Relaxed structures from a DFT study of interstitial O near the interface of amorphous HfO2 on amorphous InGaZn4O7

They can include metastable forms and reference structures, such as a clean host or a free molecule. Learned potentials proposed many of the starting structures, and made any amorphous part.

A periodic cell (Ga22Hf80In22O315Zn88, charge -2), relaxed in HSE06:
527
Lattice="11 11 0 -11 11 0 0 0 26.5684" pbc="T T T"
O -6.592 8.587 0.09
O 4.395 8.592 0.139
O -0.067 7.098 0.544
O -0.051 18.102 0.549
O 2.954 17.453 0.637
O 2.942 6.456 0.661
In 1.466 2.509 0.845
In 1.491 13.509 0.837
O -4.223 8.94 0.896
O 6.767 8.948 0.927
O -1.284 9.482 0.86
O -1.292 20.483 0.871
Zn 0.156 10.78 1.048
Zn 0.128 21.794 1.04
Zn -3.65 7.076 1.101
Zn -3.657 18.085 1.11
O -4.837 5.535 1.308
O -9.104 9.981 1.256
O -4.834 16.533 1.288
Zn -8.128 8.359 1.409
O 1.874 9.958 1.427
Zn -5.092 12.765 1.419
Zn 5.907 12.771 1.446
O 1.293 15.467 1.442
O 1.267 4.462 1.462
Zn 2.87 8.354 1.474
O -5.827 10.951 1.477
O 5.164 10.96 1.508
In -3.015 10.479 1.567
In 7.981 10.482 1.599
O -0.145 1.57 2.006
Zn 4.437 6.014 1.984
O -0.127 12.579 1.988
Zn 4.422 17.016 1.976
Zn -7.679 11.05 2.108
Zn -0.84 7.904 2.185
Zn 3.318 11.059 2.154
O -3.173 12.421 2.233
Zn -0.841 18.905 2.186
O 7.82 12.421 2.27
O -8.374 12.842 2.441
Zn -5.464 9.118 2.489
Zn 5.529 9.128 2.529
O 2.63 12.861 2.457
O -5.612 14.226 2.531
O 5.386 14.225 2.569
O -2.117 4.119 2.67
Zn -4.097 4.357 2.709
Ga -1.697 13.358 2.728
O -2.11 15.117 2.652
Zn -4.087 15.352 2.676
Ga -1.707 2.36 2.761
O -2.581 7.231 2.771
O -6.797 7.806 2.846
O -2.581 18.239 2.768
O 4.224 7.788 2.888
Zn 1.48 5.171 3.203
Zn 1.473 16.174 3.188
O -3.963 9.945 3.545
O 3.464 5.391 3.583
O 0.106 6.495 3.644
O 7.025 9.957 3.579
O 3.455 16.41 3.592
O 0.108 17.506 3.637
Zn 0.983 1.829 3.699
Zn 0.98 12.851 3.707
In -7.264 14.198 3.703
In 3.738 14.207 3.741
O -0.742 9.159 3.89
O -0.742 20.171 3.888
O -7.05 10.575 3.97
O 3.961 10.584 4.006
In -1.972 5.699 4.12
In -1.974 16.705 4.103
O 1.72 3.507 4.394
Zn -2.791 8.692 4.447
Zn -5.246 11.195 4.379
Zn 5.753 11.2 4.441
O 1.717 14.535 4.4
O -1.051 1.883 4.489
O 2.174 8.364 4.547
Zn 8.207 8.708 4.466
O -1.046 12.88 4.461
O 2.173 19.36 4.548
O -3.92 4.877 4.618
Ga 3.577 7.006 4.639
O -3.925 15.889 4.584
Ga 3.585 18.027 4.612
Zn -0.852 10.942 4.678
Zn 10.127 10.946 4.695
Ga 0.399 7.942 4.757
Ga 0.394 18.95 4.758
O -5.976 13.06 4.976
O 5.022 13.073 5.04
O -9.755 11.287 5.06
O 1.246 11.303 5.088
Ga -8.276 10.03 5.162
Ga 2.714 10.031 5.167
Zn -4.632 14.358 5.445
Zn 6.372 14.367 5.521
O -2.727 7.195 5.663
O -5.952 7.4 5.66
O 5.028 7.394 5.724
O -2.731 18.196 5.65
O -0.967 15.966 5.832
Zn 1.026 4.667 5.857
O -0.971 4.962 5.857
Zn 1.038 15.696 5.87
O -2.127 10.407 6.034
O 8.834 10.387 6.034
Zn -1.45 3.056 6.1
O 2.369 6.083 6.107
Zn -4.491 6.156 6.074
Zn -1.441 14.065 6.065
Zn -4.49 17.146 6.064
O 2.387 17.1 6.195
O -5.017 10.842 6.366
O 5.955 10.819 6.438
Ga 1.155 1.342 6.611
O 0.085 7.951 6.567
Ga 1.157 12.342 6.649
O 0.074 18.95 6.56
Zn -6.357 12.325 6.71
O -3.244 13.423 6.673
O 7.76 13.403 6.734
Zn -5.686 8.958 6.795
Zn 4.651 12.347 6.782
O -5.67 15.498 6.821
O 0.457 3 6.902
Zn 5.273 8.939 6.878
O -7.723 9.487 6.875
O 3.231 9.493 6.889
Ga -3.33 11.513 6.88
Ga 7.658 11.494 6.916
O 0.457 14.001 6.883
O 5.364 15.531 6.9
In -1.55 6.57 7.321
Zn -0.863 9.592 7.315
O -8.172 12.094 7.321
In -1.552 17.562 7.303
Zn -0.863 20.583 7.293
Zn 3.677 5.31 7.384
O 2.829 12.127 7.383
Zn 1.935 7.702 7.503
Zn 3.704 16.333 7.467
Zn 1.997 18.696 7.525
O 0.011 0.344 7.659
O 0.082 11.298 7.732
O -3.411 16.582 7.938
O -3.361 5.549 8.008
O -4.73 8.355 8.402
O -5.826 13.055 8.438
In -4.45 14.686 8.361
Ga -8.324 10.488 8.471
Ga 2.638 10.498 8.475
O 5.203 13.072 8.524
In 6.579 14.696 8.453
O 3.359 6.856 8.637
O 6.131 8.325 8.619
Zn 0.613 3.932 8.68
O -1.652 8.441 8.706
O 7.687 11.231 8.722
O -3.258 11.282 8.684
Zn 0.675 14.929 8.656
O -0.274 16.624 8.692
O -1.704 19.423 8.674
O -0.318 5.632 8.756
O 3.475 17.913 8.756
O 1.438 20.148 8.809
O 2.571 4.162 8.862
O 1.459 9.122 8.894
O 2.625 15.195 8.929
Zn -7.711 13.385 9.182
Zn 3.307 13.398 9.254
Ga 0.238 0.995 9.381
Zn 5.751 11.501 9.485
Zn -5.24 11.564 9.47
Ga 0.239 11.938 9.466
In -4.229 6.517 9.627
Zn -6.435 8.342 9.607
Zn 4.346 8.298 9.556
O -6.814 10.283 9.637
O 4.173 10.273 9.595
In -4.224 17.43 9.656
O -0.331 2.656 9.808
In -3.327 9.406 9.801
O -8.967 11.835 9.753
O 2.05 11.828 9.825
O -0.242 13.643 9.766
In 7.659 9.348 9.857
O -5.708 15.976 10.004
O 5.364 15.982 10.107
In -0.166 19.98 10.13
In -0.151 8.948 10.219
In 3.26 5.575 10.342
O -3.709 14.183 10.284
O 10.12 10.977 10.358
Zn -2.732 12.436 10.414
Zn 8.266 12.365 10.409
O 7.359 14.138 10.443
In 3.314 16.617 10.437
Ga -0.626 16.937 10.449
Ga -0.699 5.951 10.503
O -0.883 10.939 10.49
O -2.551 6.102 10.919
O -4.772 8.101 10.9
O -2.463 17 10.856
O 6.854 11.043 11.044
O -4.132 11.116 10.983
O -6.988 13.172 11.034
O 0.552 18.247 10.986
O 0.506 7.198 11.091
O 4.033 13.155 11.12
O 6.612 7.82 11.197
O 3.781 7.467 11.308
Zn -5.426 14.397 11.297
O -2.046 8.817 11.447
Zn 5.549 14.41 11.389
O -1.917 19.953 11.429
In 3.364 11.027 11.521
In -7.579 11.127 11.548
Zn -2.516 4.255 11.636
O -7.269 7.451 11.56
Zn -0.085 13.717 11.706
Zn -2.437 15.17 11.685
O -0.343 15.651 11.723
Zn -0.206 2.659 11.757
O -0.485 4.61 11.769
O -9.283 10.049 12.05
O 1.658 9.957 12.006
Zn 2.079 8.085 12.056
O -1.932 13.211 12.076
Zn 2.001 19.156 12.057
O 2.492 4.868 12.173
Zn 9.516 10.689 12.231
O 2.513 15.784 12.209
Zn -1.499 10.483 12.305
O 9.088 12.657 12.315
Zn -2.666 18.441 12.376
Zn 2.828 2.883 12.47
Ga 5.252 7.968 12.471
Ga -5.799 8.1 12.501
Zn 2.752 13.754 12.471
Zn -2.691 7.383 12.573
O 4.707 9.722 12.611
O -6.054 9.92 12.781
Zn 6.149 11.053 12.819
Zn -4.553 11.162 12.858
O 1.06 2.028 13.022
O 1.031 12.905 13.034
Zn 0.731 5.49 13.084
O -5.917 14.876 13.125
Zn 0.729 16.519 13.077
O 5.173 15.009 13.27
O -4.528 7.074 13.414
O 3.845 11.927 13.51
O -7.32 12.059 13.496
O -2.755 4.157 13.593
O -2.747 11.164 13.573
Zn 3.748 5.301 13.724
O 5.388 6.564 13.669
O 1.578 7.218 13.71
O 6.989 8.503 13.741
Zn 1.13 10.873 13.73
Zn -9.861 10.996 13.733
O -2.778 15.182 13.67
O 1.42 18.269 13.693
Ga -2.631 13.195 13.816
Zn -4.441 5.122 13.929
O -0.555 9.868 13.921
O 6.564 12.68 13.883
O -4.475 12.892 13.86
Ga 8.292 13.328 13.881
Zn 3.525 15.97 13.897
O -1.559 17.774 13.853
O -0.729 21.073 13.889
O -1.496 6.703 13.983
O 7.305 9.874 13.977
Zn -4.53 15.951 13.988
Zn -0.299 19.181 14.215
Zn -0.163 8.052 14.352
O 2.954 3.349 14.508
O 2.895 14.133 14.485
Zn -6.928 10.379 14.615
O -0.024 4.396 14.718
O -6.586 8.137 14.667
Zn 4.018 10.328 14.704
Hf -6.206 13.329 14.702
O 0.009 15.483 14.662
Hf 4.799 13.254 14.774
Hf 1.151 2.79 15.027
O -8.766 9.813 14.997
Hf 0.953 13.72 15.024
O 4.436 8.464 15.109
O 2.12 9.786 15.093
O -3.165 8.817 15.219
O 9.323 12.596 15.223
O -1.408 12.949 15.237
Hf -2.078 10.399 15.339
Hf -1.76 16.313 15.264
Hf -1.706 5.297 15.415
Hf 8.805 10.449 15.366
Hf 2.473 18.764 15.415
O 3.113 5.838 15.545
Hf -4.774 7.7 15.547
Hf 2.538 7.76 15.51
O -10.001 11.937 15.635
O 2.993 16.801 15.551
O -3.786 16.946 15.625
O -3.77 5.905 15.657
Hf 6.302 7.762 15.654
O 0.926 11.894 15.701
O -6.154 11.694 16.014
O 8.358 8.516 16.058
O 4.78 11.738 16.138
O 5.023 14.817 16.096
O -5.868 14.851 16.066
O 0.54 19.017 16.082
O 0.616 7.542 16.153
O -2.826 3.782 16.268
O -2.794 14.905 16.364
O -3.333 11.539 16.48
O 7.518 11.485 16.546
O -0.707 9.673 16.633
O -0.768 21.108 16.622
O 1.737 14.369 16.831
O 1.826 3.362 16.894
Hf -9.708 10.325 16.895
O -5.192 9.06 17.002
Hf 1.308 10.396 16.999
Hf 3.405 4.666 17.144
O -5.724 6.527 17.07
O 5.306 6.541 17.127
O -1.238 17.112 17.129
O -8.198 8.734 17.249
O 5.915 9.058 17.189
Hf -2.201 13.168 17.206
Hf 3.314 15.646 17.218
O -1.321 6.056 17.285
Hf 8.717 13.078 17.263
Hf -4.458 4.693 17.394
O 2.734 8.767 17.384
Hf -4.4 15.742 17.418
Hf -1.053 19.112 17.355
Hf -5.083 11.044 17.631
Hf 5.862 11.041 17.732
Hf -0.52 7.875 17.757
O -0.781 3.501 18.068
O -9.071 11.718 18.126
Hf -6.608 7.932 18.236
O 2.049 11.793 18.152
O -0.769 11.98 18.177
O -0.768 14.534 18.152
O -0.859 1.049 18.346
Hf 4.389 7.944 18.298
O -3.753 13.833 18.337
O 2.976 6.202 18.409
O 7.265 13.905 18.386
O 2.961 17.23 18.424
Hf 0.911 13.341 18.535
O -6.118 15.227 18.534
O 4.859 15.243 18.536
Hf 0.9 2.327 18.552
O 0.243 20.376 18.637
O -3.459 5.785 18.82
O -2.203 8.583 18.801
O 0.366 9.527 18.786
O -3.337 16.866 18.808
O -6.293 9.9 18.919
O -2.292 19.668 18.91
O 4.671 9.904 19.029
O -3.486 11.204 18.968
O 7.517 11.299 19.018
Hf -1.629 4.968 19.24
O -5.888 12.466 19.206
O 2.327 14.807 19.229
Hf -1.45 16.157 19.222
O 2.305 3.774 19.311
O 5.148 12.482 19.288
O 0.481 7.046 19.374
O 0.332 17.832 19.438
Hf -1.6 10.566 19.529
Hf 9.375 10.577 19.591
O -5.392 7.465 19.838
O 5.615 7.435 19.878
Hf 1.885 5.659 20.142
Hf -6.816 14.193 20.105
Hf 4.201 14.229 20.134
Hf -3.339 7.689 20.227
Hf 1.84 16.652 20.167
Hf 7.647 7.67 20.298
Hf -3.801 12.957 20.265
Hf 1.042 19.716 20.348
Hf 7.191 12.941 20.375
O -2.395 14.682 20.407
O -2.38 3.57 20.464
Hf 1.148 8.828 20.505
Hf -6.641 10.942 20.539
O 0.609 13.024 20.528
O 0.632 1.977 20.559
O -8.604 10.255 20.566
O 2.42 10.382 20.64
Hf 4.369 10.987 20.632
O -0.076 4.74 20.653
O 2.829 7.596 20.667
O -1.992 12.147 20.725
O 2.746 18.549 20.693
O -0.082 15.66 20.772
O -2.009 6.403 20.875
O 8.978 12.074 20.89
O -2.004 17.424 20.959
O -0.118 10.372 21.101
O -5.103 14.359 21.119
O 5.912 14.406 21.14
O -0.108 21.304 21.068
O 3.593 4.985 21.214
O -2.597 9.484 21.204
O -7.664 12.61 21.198
O 3.354 12.696 21.223
O 8.369 9.488 21.296
O 3.572 15.946 21.252
O -4.818 11.476 21.385
O 6.185 11.491 21.484
Hf -0.977 2.653 21.619
Hf -1.038 13.755 21.573
Hf -6.291 7.373 21.693
Hf 4.708 7.384 21.722
O -6.281 9.432 21.892
Hf -9.404 11.646 21.861
Hf 1.567 11.793 21.866
O 4.724 9.442 21.953
O -4.262 7.981 22.126
O -0.041 7.954 22.079
O -0.02 18.968 22.081
O 6.724 7.966 22.183
O 1.412 5.916 22.31
Hf -0.784 5.882 22.434
O 1.409 16.891 22.351
Hf -0.781 16.889 22.499
O -5.219 5.88 22.64
O 5.767 5.857 22.657
Hf -4.397 10.024 22.698
O -3.103 13.504 22.655
O 7.833 13.495 22.699
Hf 6.616 10.005 22.764
O -0.149 1.135 22.948
Hf -1.09 9.84 22.858
O 1.71 14.158 22.933
Hf -4.429 15.04 22.949
Hf -1.104 20.826 22.866
O 1.776 3.258 22.991
O 1.616 9.655 22.999
O -0.179 12.15 22.967
Hf 6.547 15.054 22.999
O -9.351 9.715 23.055
O -0.675 3.933 23.164
Hf 2.995 4.678 23.168
O -0.701 14.931 23.22
Hf 2.919 15.591 23.174
O -2.702 5.471 23.406
O 3.568 7.226 23.391
O -2.715 16.47 23.44
O 3.593 18.279 23.382
Hf 1.531 7.659 23.499
O -2.702 10.871 23.512
Hf 1.568 18.695 23.46
O 8.304 10.861 23.583
O -6.353 14.466 23.625
O 4.626 14.458 23.643
O -2.158 8.257 23.776
O 2.393 11.932 23.783
O -8.67 11.974 23.815
O -2.152 19.239 23.787
Hf -3.877 7.064 24.075
Hf -3.887 18.044 24.113
O -5.246 11.569 24.186
O 5.744 11.563 24.249
Hf 0.583 2.441 24.494
O -0.055 6.696 24.48
O -4.915 8.87 24.472
O 6.081 8.863 24.524
Hf 0.509 13.441 24.511
O -0.028 17.709 24.48
Hf -3.242 12.473 24.639
O -0.211 9.651 24.747
Hf 7.768 12.484 24.677
Hf -6.931 12.86 24.833
O -0.22 20.658 24.758
Zn -1.831 4.117 24.876
O 2.44 5.666 24.869
Hf 4.078 12.842 24.863
O -3.811 14.55 24.941
Zn -1.862 15.118 24.91
O 2.466 16.641 24.853
Hf 1.851 10.401 25.008
O 7.207 14.568 24.981
O -1.44 2.089 25.08
Hf -9.146 10.397 25.074
O -1.468 13.078 25.134
O -5.385 6.086 25.232
O 5.59 6.093 25.253
O 2.155 8.385 25.292
O 2.139 19.359 25.289
Hf -7.079 7.115 25.468
Hf 3.904 7.133 25.504
O 2.435 2.886 25.606
O 2.403 13.887 25.56
O 0.012 4.08 25.719
Hf -1.159 8.085 25.651
O -7.295 11 25.716
O -0.01 15.093 25.736
Hf -1.145 19.084 25.655
O 3.674 10.997 25.763
O -2.81 6.976 25.891
O -2.802 17.975 25.91
O 0.814 0.891 26.042
Hf -5.416 10.148 26.045
O 0.826 11.868 26.031
Hf 5.571 10.156 26.092
O -3.683 11.321 26.27
O 7.307 11.345 26.317
O -5.847 13.55 26.334
Zn -5.089 15.368 26.254
Zn 5.923 15.378 26.276
Hf 1.081 5.63 26.412
O 5.132 13.569 26.366
Hf 1.093 16.64 26.393
